Relaxed surfaces of Bi2SnTe4 (R-3m)

Miller indices refer to the conventional cell with roughly a = 4.4 Å, c = 42.5 Å. A slab's termination, or an adsorbate's site, needn't be the most stable one. Unless it was free, the lattice is the bulk crystal's, which may come from another functional.

A (0001) slab (Bi2SnTe4), relaxed in r2SCAN+rVV10:
7
Lattice="4.4177 0 0 -2.2088 3.8258 0 0 0 25.6405" pbc="T T F"
Te 0 0 7.252
Bi 0 2.551 8.916
Te 2.209 1.275 10.988
Sn 0 0 12.82
Te 0 2.551 14.652
Bi 2.209 1.275 16.724
Te 0 0 18.388
